Relaxed point defects in TiZr2GeO8 (I-42m)

Each is one defect in a periodic cell, named by the atoms that it adds and removes. Nearby atoms may have rearranged, and its site needn't be the most stable one. Unless it was free, the lattice is the bulk crystal's, which may come from another functional.

Zr in place of one O atom (Ge8O63Ti8Zr17, charge +5, atomic moments summing to 0.8 μB), loosely relaxed in r2SCAN:
96
Lattice="-9.9488 0 0 0 -9.9488 0 -4.9744 -4.9744 10.094" pbc="T T T"
Ti -4.852 -5.133 0.011
Ge -7.572 -2.523 0.008
Ti -4.948 -9.855 0.06
O -3.606 -6.415 0.858
O -8.611 -1.389 0.905
O -6.39 -8.42 0.979
O -1.503 -3.414 0.973
O -3.598 -1.394 1.015
O -1.585 -8.385 1.13
O -8.389 -6.444 1.222
O -1.043 -5.843 1.267
O -9.074 -8.995 1.402
O -6.732 -3.248 1.401
O -5.972 -0.858 1.427
O -1.031 -0.829 1.442
O -5.936 -5.797 1.454
O -9.135 -4.052 1.49
O -4.112 -3.995 1.509
O -4.049 -8.992 1.562
Zr -10.037 -7.387 2.183
Zr -7.5 -9.827 2.431
Zr -4.969 -7.382 2.417
Zr -7.506 -4.822 2.424
Zr -2.468 -4.841 2.415
Zr -10.004 -2.365 2.389
Zr -5.054 -2.41 2.457
Zr -2.466 -9.846 2.57
O -3.352 -6.426 3.419
O -8.913 -10.866 3.465
O -3.77 -11.229 3.618
O -6.129 -8.736 3.554
O -11.214 -3.647 3.559
O -8.429 -7.931 3.733
O -6.171 -3.754 3.738
O -11.264 -8.359 3.779
O -10.343 -5.994 3.753
O -11.334 -11.186 3.994
O -6.072 -6.223 4.021
O -8.634 -3.582 4.002
O -6.268 -11.202 4.072
O -3.7 -3.848 4.139
O -3.777 -8.799 4.167
Ge -4.932 -10.108 4.802
Ge -5.057 -4.876 4.835
Ge -9.891 -4.602 4.818
Ge -9.991 -10.462 5.011
Ti -6.969 -7.682 5.045
Ti -2.625 -12.392 5.086
Ti -2.902 -7.369 5.081
Zr -9.885 -7.605 5.184
Ti -7.206 -2.659 5.247
O -8.825 -5.826 5.741
O -4.011 -6.013 5.861
O -8.696 -11.232 5.983
O -3.854 -10.995 6.036
O -5.907 -9.019 5.962
O -10.966 -3.824 6.008
O -5.934 -3.978 6.138
O -11.425 -6.518 6.244
O -11.305 -11.343 6.42
O -8.342 -8.336 6.411
O -6.468 -6.572 6.536
O -6.363 -11.521 6.565
O -10.8 -8.907 6.592
O -8.324 -3.506 6.64
O -3.382 -8.371 6.651
O -3.326 -3.365 6.656
Zr -7.468 -10.029 7.457
Zr -12.359 -5.024 7.47
Zr -9.945 -12.534 7.587
Zr -12.401 -10.002 7.588
Zr -4.973 -7.476 7.608
Zr -7.47 -5.097 7.555
Zr -4.932 -12.49 7.688
Zr -10.066 -7.656 8.085
O -9.071 -10.844 8.466
O -6.032 -8.982 8.537
O -13.997 -5.853 8.46
O -10.916 -14.084 8.585
O -9.007 -5.979 8.621
O -6.047 -13.916 8.723
O -13.952 -10.924 8.74
O -11.374 -11.488 9.028
O -6.483 -11.348 9.013
O -11.516 -6.502 9.032
O -11.137 -9.016 9.147
O -6.378 -6.408 9.095
O -13.532 -13.509 9.166
O -8.63 -13.492 9.174
O -8.534 -8.564 9.159
O -13.675 -8.487 9.165
Ge -7.465 -12.444 10.005
Ti -5.098 -9.829 9.967
Ti -4.939 -5.001 10.008
Ge -12.474 -12.401 10.085
Ge -7.519 -7.359 10.07

Ti in place of one O atom (Ge8O63Ti9Zr16, charge +2), loosely relaxed in r2SCAN:
96
Lattice="-9.9488 0 0 0 -9.9488 0 -4.9744 -4.9744 10.094" pbc="T T T"
Ti -4.906 -9.92 0.008
Ge -7.444 -7.49 0.018
Ge -7.464 -2.536 0.01
Ti -5.004 -5.055 0.056
O -1.437 -8.498 0.934
O -3.622 -6.418 0.935
O -6.35 -8.557 0.952
O -8.489 -6.402 0.989
O -6.458 -3.63 1.011
O -1.415 -3.482 0.976
O -8.507 -1.459 0.975
O -3.515 -1.388 0.974
O -1.045 -5.879 1.347
O -5.888 -1.004 1.443
O -4.003 -9.015 1.541
O -9.051 -4.081 1.536
O -4.037 -4.033 1.496
O -0.905 -0.883 1.549
O -8.982 -9.032 1.579
O -5.938 -5.952 1.564
Zr -10.005 -7.389 2.24
Zr -7.365 -10.006 2.422
Zr -4.967 -7.497 2.532
Zr -7.465 -4.945 2.508
Zr -2.503 -4.947 2.517
Zr -9.969 -2.48 2.492
Zr -4.943 -2.499 2.535
Zr -2.447 -9.946 2.572
O -3.415 -11.505 3.516
O -6.528 -8.484 3.545
O -3.43 -6.508 3.507
O -6.522 -3.397 3.51
O -8.479 -11.342 3.576
O -11.38 -8.32 3.588
O -8.523 -6.955 3.629
O -11.45 -3.482 3.554
O -10.846 -5.95 3.987
O -8.8 -3.836 4.038
O -11.068 -11.081 4.127
O -6.029 -11.03 4.054
O -3.908 -8.913 4.095
O -6.091 -6.009 4.11
O -3.912 -3.905 4.084
Ge -9.732 -10.059 4.814
Ti -9.98 -7.55 5.039
Ge -9.937 -4.766 5.008
Ti -7.418 -12.417 5.069
Ti -2.496 -12.415 5.06
Ge -4.994 -9.971 5.058
Ti -2.65 -7.523 5.078
Ti -7.259 -7.42 5.087
Ge -4.97 -4.953 5.068
O -8.918 -5.953 5.92
O -8.854 -11.072 6.036
O -3.908 -11.052 5.981
O -6.056 -8.868 6.002
O -3.926 -6.072 6.003
O -11.066 -3.875 6.012
O -6.067 -3.877 5.985
O -11.009 -8.998 6.067
O -6.48 -11.45 6.523
O -8.51 -8.31 6.465
O -11.379 -6.602 6.46
O -8.444 -3.457 6.542
O -11.548 -11.552 6.618
O -3.49 -8.458 6.602
O -6.499 -6.474 6.62
O -3.469 -3.497 6.575
Zr -12.405 -9.968 7.549
Zr -7.513 -9.946 7.537
Zr -12.397 -5.01 7.54
Zr -9.963 -12.427 7.584
Zr -4.958 -12.433 7.566
Zr -4.968 -7.443 7.616
Zr -7.465 -4.932 7.579
Zr -9.974 -7.509 7.796
O -10.876 -14.025 8.563
O -5.913 -13.972 8.569
O -13.975 -10.897 8.586
O -9.029 -10.865 8.572
O -5.96 -8.992 8.564
O -13.949 -5.908 8.579
O -8.969 -5.922 8.618
O -10.946 -9.029 8.706
O -6.44 -11.359 9.046
O -8.535 -13.494 9.137
O -8.493 -8.515 9.116
O -11.403 -6.445 9.108
O -13.503 -13.519 9.174
O -11.339 -11.405 9.173
O -13.561 -8.524 9.16
O -6.342 -6.367 9.174
Ti -5 -9.894 10.007
Ge -7.475 -12.393 10.064
Ge -7.452 -7.428 10.087
Ti -14.907 -4.987 10.067

Ti in place of one O atom (Ge8O63Ti9Zr16, charge +4), loosely relaxed in r2SCAN:
96
Lattice="-9.9488 0 0 0 -9.9488 0 -4.9744 -4.9744 10.094" pbc="T T T"
Ti -9.895 -9.941 0.006
Ti -4.873 -9.865 0.039
Ge -7.418 -7.455 0.038
Ti -4.953 -5.022 0.019
O -3.566 -6.385 0.934
O -6.309 -8.512 0.965
O -1.415 -8.459 0.956
O -6.462 -3.531 1.014
O -1.423 -3.454 0.951
O -8.51 -1.424 0.963
O -3.513 -1.344 0.981
O -8.346 -6.461 1.21
O -1.003 -5.842 1.292
O -5.883 -0.96 1.419
O -8.977 -9.047 1.544
O -9.042 -4.048 1.467
O -3.995 -3.973 1.453
O -3.962 -8.981 1.555
O -5.841 -5.858 1.556
O -0.906 -0.874 1.566
Zr -10 -7.374 2.178
Zr -7.331 -9.948 2.41
Zr -7.413 -4.82 2.402
Zr -4.933 -7.449 2.497
Zr -2.499 -4.951 2.483
Zr -9.993 -2.499 2.468
Zr -4.922 -2.456 2.524
Zr -2.423 -9.937 2.599
O -3.423 -11.486 3.544
O -11.444 -3.539 3.532
O -8.517 -11.276 3.561
O -6.354 -8.511 3.555
O -11.312 -8.349 3.606
O -3.419 -6.494 3.558
O -6.434 -3.424 3.572
O -8.578 -7.566 3.782
O -10.652 -6.036 3.874
O -6.031 -11.035 4.04
O -8.763 -3.888 4.021
O -11.081 -11.167 4.134
O -3.842 -8.899 4.15
O -6.215 -6.034 4.092
O -3.906 -3.926 4.068
Ge -9.652 -10.24 4.745
Ge -4.977 -9.994 5.032
Ti -10.041 -7.781 5.017
Ge -5.063 -4.929 4.972
Ge -9.908 -4.833 5.008
Ti -12.424 -12.436 5.061
Ti -7.173 -7.529 5.099
Ti -7.383 -2.558 5.126
Ti -2.87 -7.461 5.218
O -9.062 -6.152 5.919
O -8.824 -11.201 6.034
O -3.914 -11.025 6.036
O -6.084 -8.918 5.986
O -4.108 -6.107 5.972
O -11.036 -3.859 5.974
O -6.082 -3.916 6.026
O -11.168 -8.799 6.166
O -8.548 -8.431 6.375
O -11.557 -6.469 6.368
O -6.476 -11.504 6.528
O -8.482 -3.588 6.52
O -11.527 -11.509 6.623
O -3.615 -8.451 6.63
O -6.603 -6.523 6.645
O -3.461 -3.475 6.567
Zr -7.519 -9.979 7.504
Zr -12.388 -4.948 7.544
Zr -9.956 -12.44 7.571
Zr -4.922 -12.409 7.604
Zr -12.415 -9.952 7.586
Zr -7.427 -4.919 7.639
Zr -5.019 -7.369 7.665
Zr -9.988 -7.452 7.807
O -6.011 -8.952 8.546
O -10.884 -13.998 8.583
O -5.905 -13.93 8.608
O -9.031 -10.851 8.557
O -13.949 -5.856 8.576
O -8.986 -5.881 8.624
O -13.958 -10.888 8.696
O -10.927 -9.01 8.702
O -6.449 -11.318 9.017
O -11.412 -6.456 9.045
O -8.52 -13.462 9.14
O -13.581 -8.48 9.13
O -8.518 -8.444 9.058
O -13.498 -13.462 9.195
O -11.341 -11.365 9.181
O -6.348 -6.338 9.19
Ti -5.068 -9.812 9.958
Ge -7.442 -12.371 10.053
Ge -12.466 -7.465 10.072
Ge -7.479 -7.399 10.086

Ti in place of one O atom (Ge8O63Ti9Zr16, charge +6), loosely relaxed in r2SCAN:
96
Lattice="-9.9488 0 0 0 -9.9488 0 -4.9744 -4.9744 10.094" pbc="T T T"
Ge -7.541 -7.421 0.021
Ti -4.931 -9.953 0.068
O -3.687 -6.376 0.88
O -1.521 -3.393 0.953
O -8.602 -1.36 1.034
O -3.602 -1.371 0.98
O -6.512 -8.361 1.122
O -8.51 -6.325 1.101
O -1.637 -8.327 1.15
O -6.693 -3.348 1.183
O -9.109 -8.919 1.385
O -1.114 -5.776 1.356
O -4.164 -3.947 1.433
O -6.036 -0.851 1.428
O -4.111 -8.958 1.508
O -5.984 -5.793 1.496
O -9.2 -3.957 1.537
O -1.05 -0.784 1.465
Zr -10.079 -7.316 2.206
Zr -5.007 -7.366 2.446
Zr -7.572 -4.773 2.38
Zr -2.584 -4.771 2.397
Zr -5.141 -2.431 2.444
Zr -7.569 -9.786 2.471
Zr -2.533 -9.818 2.53
Zr -10.097 -2.317 2.459
O -3.956 -11.084 3.462
O -3.356 -6.376 3.456
O -11.474 -3.449 3.533
O -9.104 -10.66 3.58
O -6.119 -8.79 3.634
O -8.449 -7.934 3.747
O -6.271 -3.763 3.698
O -11.218 -8.113 3.775
O -10.084 -5.852 3.836
O -8.719 -3.455 4.004
O -6.382 -11.223 4.113
O -11.488 -11.055 4.083
O -6.058 -6.26 4.084
O -3.841 -3.801 4.113
O -3.722 -8.757 4.187
Ge -4.931 -10.1 4.757
Ge -5.042 -4.94 4.878
Ti -9.772 -7.518 5.043
Ti -2.752 -7.393 5.043
Ti -6.962 -7.704 5.139
Ge -9.591 -4.614 5.104
Ti -2.509 -2.642 5.063
Ge -10.116 -10.529 5.157
Ti -7.21 -2.636 5.196
O -8.692 -6.051 5.813
O -3.901 -6.01 5.907
O -8.743 -11.269 6.035
O -3.901 -11.056 5.984
O -5.87 -9.057 6.018
O -10.649 -9.019 6.009
O -11.013 -3.914 5.952
O -5.979 -4.007 6.109
O -11.228 -6.62 6.28
O -8.363 -8.387 6.357
O -11.298 -11.428 6.489
O -8.505 -3.718 6.513
O -6.467 -11.621 6.645
O -6.384 -6.61 6.604
O -3.322 -3.446 6.634
O -13.203 -8.366 6.672
Zr -7.448 -10.03 7.509
Zr -12.329 -5.056 7.497
Zr -4.89 -12.482 7.641
Zr -12.48 -10.068 7.574
Zr -4.888 -7.53 7.634
Zr -7.362 -5.089 7.626
Zr -9.909 -12.547 7.662
Zr -9.989 -7.62 7.88
O -9.009 -10.919 8.534
O -10.868 -14.109 8.621
O -5.98 -9 8.563
O -13.866 -5.969 8.59
O -8.943 -6.016 8.612
O -5.926 -13.965 8.694
O -13.932 -10.945 8.675
O -11.002 -9.097 8.75
O -11.397 -6.544 9.034
O -13.467 -13.543 9.13
O -8.5 -13.518 9.107
O -11.352 -11.495 9.107
O -6.412 -11.346 9.087
O -8.509 -8.567 9.073
O -6.328 -6.411 9.123
O -13.6 -8.549 9.207
Ge -7.515 -12.364 10.038
Ti -5.097 -9.82 10.045
Ge -7.542 -7.364 10.021
Ti -14.873 -4.993 10.031
Ti -9.939 -10.085 10.07
Ge -12.586 -7.374 10.074

Ti in place of one O atom (Ge8O63Ti9Zr16, charge +3, atomic moments summing to 0.9 μB), loosely relaxed in r2SCAN:
96
Lattice="-9.9488 0 0 0 -9.9488 0 -4.9744 -4.9744 10.094" pbc="T T T"
Ti -4.89 -9.894 0.017
Ge -7.433 -7.469 0.036
Ti -4.958 -5.044 0.034
Ge -7.487 -2.504 0.001
O -1.413 -8.472 0.935
O -3.579 -6.402 0.932
O -1.409 -3.466 0.946
O -6.326 -8.538 0.951
O -6.458 -3.565 1.017
O -8.512 -1.434 0.979
O -3.519 -1.367 0.972
O -8.39 -6.446 1.153
O -1.009 -5.853 1.317
O -5.877 -0.975 1.442
O -3.973 -8.992 1.538
O -9.038 -4.053 1.482
O -4.008 -4.001 1.477
O -8.986 -9.046 1.567
O -5.868 -5.892 1.561
O -0.914 -0.877 1.557
Zr -10.008 -7.383 2.213
Zr -7.339 -9.968 2.413
Zr -7.419 -4.846 2.424
Zr -4.939 -7.47 2.515
Zr -2.5 -4.959 2.506
Zr -9.987 -2.489 2.475
Zr -4.921 -2.474 2.53
Zr -2.44 -9.941 2.592
O -3.421 -11.493 3.532
O -6.434 -8.486 3.543
O -3.423 -6.501 3.536
O -11.465 -3.495 3.523
O -6.477 -3.388 3.538
O -8.517 -11.279 3.572
O -11.37 -8.328 3.594
O -8.586 -7.356 3.762
O -10.723 -5.978 3.923
O -8.778 -3.841 4.005
O -11.076 -11.122 4.141
O -6.041 -11.03 4.056
O -3.893 -8.925 4.114
O -6.159 -6.024 4.109
O -3.911 -3.919 4.082
Ge -9.664 -10.153 4.746
Ge -4.996 -4.963 5.035
Ge -9.888 -4.788 5.009
Ti -12.428 -12.428 5.056
Ge -4.994 -9.987 5.059
Ti -10.053 -7.658 5.057
Ti -2.739 -7.566 5.148
Ti -7.202 -7.474 5.096
Ti -7.378 -2.511 5.096
O -8.929 -6.029 5.891
O -8.84 -11.126 6.037
O -3.922 -11.051 6.017
O -6.118 -8.907 5.979
O -3.985 -6.093 6.004
O -11.047 -3.864 5.971
O -6.07 -3.903 5.997
O -11.175 -8.893 6.124
O -8.559 -8.357 6.423
O -11.411 -6.53 6.441
O -6.481 -11.486 6.535
O -8.466 -3.52 6.52
O -11.543 -11.536 6.623
O -3.605 -8.49 6.615
O -6.53 -6.5 6.624
O -3.456 -3.49 6.58
Zr -7.528 -9.961 7.514
Zr -12.382 -4.993 7.526
Zr -9.964 -12.432 7.568
Zr -4.933 -12.424 7.593
Zr -12.414 -9.956 7.565
Zr -4.979 -7.389 7.646
Zr -7.457 -4.936 7.592
Zr -10.006 -7.495 7.812
O -5.986 -8.966 8.539
O -10.882 -14.014 8.562
O -5.919 -13.952 8.578
O -9.034 -10.866 8.565
O -13.94 -5.872 8.59
O -8.984 -5.912 8.61
O -13.97 -10.894 8.666
O -10.935 -9.03 8.718
O -6.457 -11.327 9.028
O -8.532 -13.485 9.131
O -13.568 -8.49 9.138
O -8.507 -8.492 9.093
O -11.402 -6.447 9.096
O -13.52 -13.475 9.199
O -11.343 -11.388 9.18
O -6.352 -6.349 9.175
Ge -7.459 -12.39 10.046
Ti -5.055 -9.837 9.97
Ti -14.892 -14.913 10.089
Ge -7.468 -7.412 10.081

Ti in place of one O atom (Ge8O63Ti9Zr16, charge +5, atomic moments summing to 0.9 μB), loosely relaxed in r2SCAN:
96
Lattice="-9.9488 0 0 0 -9.9488 0 -4.9744 -4.9744 10.094" pbc="T T T"
Ge -7.534 -7.41 0.021
Ti -4.911 -9.971 0.064
O -3.662 -6.369 0.893
O -3.646 -1.391 0.942
O -1.527 -3.384 0.982
O -1.575 -8.353 1.084
O -8.517 -6.305 1.081
O -8.614 -1.361 1.062
O -6.524 -8.332 1.153
O -6.679 -3.33 1.159
O -9.107 -8.917 1.399
O -1.105 -5.783 1.358
O -4.152 -3.95 1.446
O -6.042 -0.817 1.432
O -4.088 -8.944 1.511
O -5.965 -5.773 1.476
O -9.196 -3.961 1.543
O -1.077 -0.785 1.48
Zr -10.067 -7.319 2.23
Zr -5.018 -7.354 2.446
Zr -2.574 -4.782 2.409
Zr -7.532 -4.749 2.36
Zr -5.131 -2.406 2.429
Zr -7.578 -9.766 2.506
Zr -10.11 -2.316 2.464
Zr -2.51 -9.754 2.588
O -3.978 -11.035 3.436
O -3.388 -6.353 3.48
O -9.127 -10.657 3.592
O -6.1 -8.788 3.644
O -11.454 -3.478 3.558
O -11.288 -8.162 3.702
O -8.423 -7.905 3.728
O -6.26 -3.74 3.677
O -10.173 -5.856 3.852
O -8.707 -3.477 4
O -6.393 -11.217 4.112
O -11.502 -11.087 4.089
O -6.077 -6.243 4.078
O -3.836 -3.783 4.124
O -3.738 -8.754 4.215
Ge -4.938 -10.095 4.762
Ge -5.021 -4.956 4.871
Ti -9.82 -7.505 5.05
Ti -6.999 -7.71 5.128
Ti -2.743 -7.399 5.054
Ge -9.593 -4.629 5.093
Ti -12.438 -2.676 5.085
Ge -10.132 -10.549 5.156
Ti -7.204 -2.648 5.184
O -8.671 -6.032 5.805
O -3.911 -6.006 5.928
O -8.752 -11.263 6.033
O -3.91 -11.076 5.974
O -5.896 -9.076 6.023
O -10.721 -9.047 5.961
O -11.001 -3.929 5.969
O -5.976 -4.007 6.078
O -11.277 -6.608 6.334
O -8.376 -8.42 6.376
O -11.297 -11.449 6.493
O -8.497 -3.707 6.507
O -6.475 -11.638 6.644
O -6.389 -6.624 6.606
O -3.312 -3.462 6.649
O -13.226 -8.369 6.682
Zr -7.437 -10.023 7.496
Zr -12.33 -5.082 7.522
Zr -4.885 -12.484 7.629
Zr -12.454 -10.048 7.562
Zr -4.896 -7.526 7.639
Zr -7.364 -5.094 7.596
Zr -9.897 -12.552 7.661
Zr -9.963 -7.607 7.789
O -8.981 -10.941 8.543
O -10.869 -14.097 8.64
O -5.966 -9.006 8.58
O -13.854 -5.995 8.637
O -8.937 -6.017 8.583
O -5.906 -13.991 8.654
O -13.918 -10.94 8.655
O -10.965 -9.096 8.707
O -13.477 -13.528 9.146
O -8.492 -13.525 9.108
O -11.343 -11.484 9.107
O -6.39 -11.356 9.084
O -8.505 -8.583 9.08
O -11.372 -6.533 9.05
O -6.343 -6.411 9.129
O -13.58 -8.561 9.213
Ge -7.507 -12.362 10.035
Ti -9.908 -10.064 10.043
Ti -5.06 -9.848 10.048
Ge -7.546 -7.379 10.025
Ge -12.596 -7.342 10.064
Ti -4.965 -4.97 10.068

Ge in place of one O atom (Ge9O63Ti8Zr16, charge +2), loosely relaxed in r2SCAN:
96
Lattice="-9.9488 0 0 0 -9.9488 0 -4.9744 -4.9744 10.094" pbc="T T T"
Ge -7.448 -7.428 0.038
Ti -9.92 -4.915 0.015
Ge -7.436 -2.464 0.006
Ti -9.951 -9.959 0.061
O -6.384 -8.584 0.886
O -3.579 -6.429 0.922
O -6.44 -3.612 0.944
O -1.402 -3.556 0.93
O -3.532 -1.441 0.933
O -1.447 -8.519 0.994
O -8.549 -6.391 0.993
O -8.519 -1.402 0.952
O -0.986 -5.932 1.431
O -4.044 -4.062 1.441
O -5.906 -1.029 1.397
O -4.057 -9.048 1.478
O -5.964 -5.973 1.481
O -9.019 -4.041 1.542
O -0.934 -0.941 1.532
O -9.02 -9.016 1.718
Zr -7.323 -9.954 2.415
Zr -5.043 -2.561 2.441
Zr -2.584 -10.04 2.477
Zr -4.921 -7.486 2.48
Zr -10.054 -7.414 2.483
Zr -7.507 -5.05 2.539
Zr -2.509 -5.009 2.458
Zr -9.959 -2.498 2.54
O -6.479 -8.341 3.399
O -3.599 -11.56 3.467
O -8.471 -11.412 3.549
O -3.403 -6.555 3.511
O -11.508 -3.542 3.466
O -6.53 -3.468 3.511
O -11.372 -8.641 3.63
O -8.445 -6.696 3.564
O -11.315 -11.242 4.013
O -6.07 -10.986 4.041
O -3.921 -8.916 4.101
O -11.01 -6.075 4.051
O -6.045 -6.022 4.085
O -8.866 -3.948 4.103
O -3.916 -3.949 4.069
Ge -8.576 -9.661 4.846
Ti -2.624 -2.603 4.896
Ge -10.766 -9.911 5.044
Ti -7.269 -7.394 5.015
Ge -4.977 -10.026 5.13
Ge -10.003 -4.977 5.066
Ge -5.012 -4.951 5.059
Ti -7.38 -2.554 5.073
Ti -2.639 -7.363 5.153
O -3.6 -10.908 5.923
O -6.057 -8.796 5.944
O -10.995 -3.747 5.942
O -8.36 -11.05 6.006
O -8.876 -5.983 6.034
O -3.917 -5.994 6.001
O -6.028 -3.851 6.014
O -11.31 -8.591 6.107
O -8.505 -8.477 6.449
O -6.071 -11.284 6.509
O -11.128 -11.083 6.513
O -11.463 -6.309 6.522
O -3.578 -8.343 6.612
O -6.497 -6.444 6.578
O -8.333 -3.369 6.599
O -3.402 -3.363 6.57
Zr -9.942 -12.415 7.543
Zr -9.979 -7.417 7.536
Zr -7.387 -9.984 7.638
Zr -12.489 -9.872 7.631
Zr -5.017 -7.395 7.628
Zr -7.489 -4.957 7.596
Zr -12.454 -4.924 7.603
Zr -4.944 -12.463 7.665
O -10.877 -13.957 8.522
O -5.934 -13.972 8.623
O -13.99 -10.874 8.617
O -9.01 -10.881 8.551
O -10.863 -8.98 8.587
O -5.873 -8.991 8.592
O -13.987 -5.871 8.598
O -9.008 -5.931 8.581
O -8.466 -8.513 9.036
O -8.554 -13.527 9.134
O -11.407 -11.375 9.082
O -6.455 -11.401 9.068
O -11.385 -6.388 9.081
O -13.517 -13.493 9.23
O -13.491 -8.508 9.165
O -6.389 -6.365 9.159
Ti -9.941 -4.974 10.025
Ge -7.473 -12.464 10.072
Ti -9.982 -9.975 10.054
Ge -7.452 -7.477 10.066

Ge in place of one O atom (Ge9O63Ti8Zr16, charge +4), loosely relaxed in r2SCAN:
96
Lattice="-9.9488 0 0 0 -9.9488 0 -4.9744 -4.9744 10.094" pbc="T T T"
Ge -8.902 -9.771 0.016
Ti -9.953 -4.959 0.036
Ti -1.403 -9.816 0.065
Ge -7.331 -2.545 0.061
Ge -7.387 -7.272 0.164
O -3.197 -1.117 0.799
O -8.792 -6.46 0.937
O -6.334 -3.802 0.93
O -7.505 -8.903 1.038
O -3.726 -6.261 1.044
O -1.322 -3.446 0.986
O -1.627 -8.256 1.114
O -8.346 -1.434 1.082
O -3.891 -3.794 1.349
O -4.327 -8.962 1.527
O -6.31 -6.448 1.517
O -8.975 -4.011 1.548
O -5.794 -1.054 1.513
O -1.041 -5.798 1.558
O -0.922 -10.717 1.72
Zr -9.975 -2.464 2.543
Zr -10.082 -7.331 2.631
Zr -7.534 -5.034 2.565
Zr -2.53 -4.901 2.553
Zr -5.034 -2.586 2.585
Zr -2.63 -9.909 2.705
Zr -4.918 -7.43 2.684
Zr -7.323 -10.102 2.759
O -3.507 -11.514 3.529
O -6.61 -3.419 3.472
O -9.083 -9.086 3.617
O -11.563 -8.369 3.607
O -6.506 -8.448 3.647
O -8.407 -6.598 3.575
O -3.377 -6.48 3.591
O -11.494 -3.422 3.584
O -8.454 -11.534 3.68
O -3.97 -3.933 3.999
O -3.926 -8.878 4.15
O -10.969 -6.034 4.099
O -5.988 -5.984 4.068
O -8.871 -3.94 4.102
O -11.152 -11.007 4.182
O -6.026 -11.048 4.151
Ti -2.505 -12.397 5.025
Ge -9.954 -9.921 4.955
Ge -4.979 -9.949 5.116
Ti -12.391 -7.433 5.127
Ti -7.319 -7.363 5.095
Ge -9.928 -4.964 5.077
Ge -4.926 -4.956 5.103
Ti -7.477 -2.528 5.092
O -10.955 -8.807 5.95
O -6.099 -3.88 5.919
O -3.883 -11.003 6.026
O -8.788 -5.994 5.987
O -10.958 -3.874 6.049
O -8.966 -10.91 6.083
O -5.953 -8.852 6.104
O -3.848 -6.015 6.052
O -8.349 -8.407 6.362
O -3.493 -3.481 6.421
O -6.383 -6.468 6.528
O -11.562 -11.524 6.615
O -6.513 -11.474 6.574
O -3.358 -8.36 6.607
O -11.397 -6.438 6.557
O -8.434 -3.36 6.601
Zr -7.456 -4.933 7.417
Zr -10.008 -12.351 7.544
Zr -7.379 -9.911 7.508
Zr -9.893 -7.478 7.475
Zr -12.313 -4.841 7.469
Zr -4.924 -12.382 7.592
Zr -12.442 -9.931 7.588
Zr -4.864 -7.416 7.653
O -5.829 -14.009 8.448
O -10.744 -9.095 8.474
O -8.904 -6 8.485
O -13.958 -10.817 8.579
O -5.895 -8.952 8.612
O -13.63 -5.911 8.632
O -8.752 -11.153 8.702
O -10.728 -13.954 8.75
O -13.265 -13.292 8.959
O -8.495 -8.603 9.04
O -6.392 -6.466 9.079
O -11.279 -11.306 9.165
O -6.29 -11.345 9.188
O -13.42 -8.505 9.176
O -11.136 -6.551 9.202
O -8.138 -13.8 9.316
Ge -7.643 -12.175 10.016
Ti -9.884 -9.853 10.006
Ti -9.801 -5.16 10.014
Ge -7.464 -7.567 10.075

Ge in place of one O atom (Ge9O63Ti8Zr16, charge +6), loosely relaxed in r2SCAN:
96
Lattice="-9.9488 0 0 0 -9.9488 0 -4.9744 -4.9744 10.094" pbc="T T T"
Ti -4.88 -0.022 0.019
O -3.65 -6.366 0.963
O -1.499 -3.407 0.988
O -8.565 -1.406 1.004
O -3.559 -1.361 1.012
O -6.544 -8.359 1.097
O -1.608 -8.361 1.103
O -8.511 -6.351 1.116
O -6.611 -3.365 1.091
O -9.104 -8.957 1.405
O -5.968 -5.792 1.45
O -1.11 -5.782 1.377
O -6.009 -0.849 1.395
O -4.127 -8.942 1.483
O -9.158 -3.969 1.527
O -4.114 -3.957 1.503
O -1.025 -0.795 1.483
Zr -10.066 -7.351 2.17
Zr -7.548 -9.834 2.431
Zr -5.125 -7.41 2.449
Zr -7.501 -4.768 2.356
Zr -5.083 -2.394 2.423
Zr -2.538 -9.802 2.521
Zr -2.545 -4.765 2.462
Zr -10.061 -2.335 2.456
O -3.916 -11.056 3.49
O -11.467 -3.36 3.544
O -9.033 -10.736 3.578
O -6.351 -8.693 3.627
O -3.736 -6.147 3.581
O -6.206 -3.728 3.624
O -11.496 -7.942 3.694
O -10.249 -5.739 3.842
O -8.726 -7.922 3.889
O -8.651 -3.538 4.008
O -6.323 -11.212 4.103
O -11.461 -10.936 4.106
O -3.913 -8.689 4.102
O -6.324 -6.197 4.07
O -3.82 -3.698 4.189
Ge -4.917 -10.118 4.809
Ge -5.044 -4.989 4.753
Ge -10.16 -7.31 4.918
Ge -10.035 -10.473 5.147
Ti -2.999 -7.343 5.077
Ti -2.505 -2.569 5.075
Ti -7.147 -7.725 5.18
Ge -9.579 -4.609 5.155
Ti -7.155 -2.669 5.164
O -10.485 -8.873 5.885
O -8.957 -6.225 5.925
O -8.711 -11.306 6.046
O -3.863 -11.048 6.011
O -5.869 -9.063 5.997
O -4.056 -6.012 5.999
O -5.959 -4.028 6.04
O -10.98 -3.845 5.974
O -11.451 -6.598 6.17
O -11.218 -11.301 6.5
O -8.477 -3.792 6.497
O -6.413 -11.669 6.628
O -8.204 -8.515 6.593
O -3.319 -8.411 6.622
O -6.474 -6.622 6.623
O -13.201 -3.408 6.676
Zr -7.368 -10.105 7.542
Zr -12.317 -5.047 7.522
Zr -4.858 -12.525 7.638
Zr -12.476 -10.05 7.627
Zr -4.937 -7.538 7.626
Zr -9.897 -12.52 7.654
Zr -7.3 -5.066 7.656
Zr -9.804 -7.641 7.763
O -10.815 -14.119 8.602
O -8.924 -10.971 8.61
O -10.885 -9.129 8.608
O -5.932 -9.041 8.605
O -13.791 -6.061 8.621
O -5.844 -14.032 8.667
O -13.87 -11.026 8.724
O -8.838 -6.042 8.653
O -11.3 -6.565 8.969
O -13.426 -13.621 9.144
O -8.453 -13.528 9.094
O -11.328 -11.505 9.082
O -6.332 -11.422 9.115
O -13.52 -8.612 9.169
O -8.518 -8.576 9.175
O -6.261 -6.452 9.154
Ge -12.527 -7.37 9.99
Ti -14.836 -5.056 10.049
Ge -12.521 -12.385 10.072
Ge -7.532 -12.341 10.058
Ti -9.883 -10.04 10.075
Ti -5.048 -9.854 10.078
Ge -7.51 -7.367 10.057
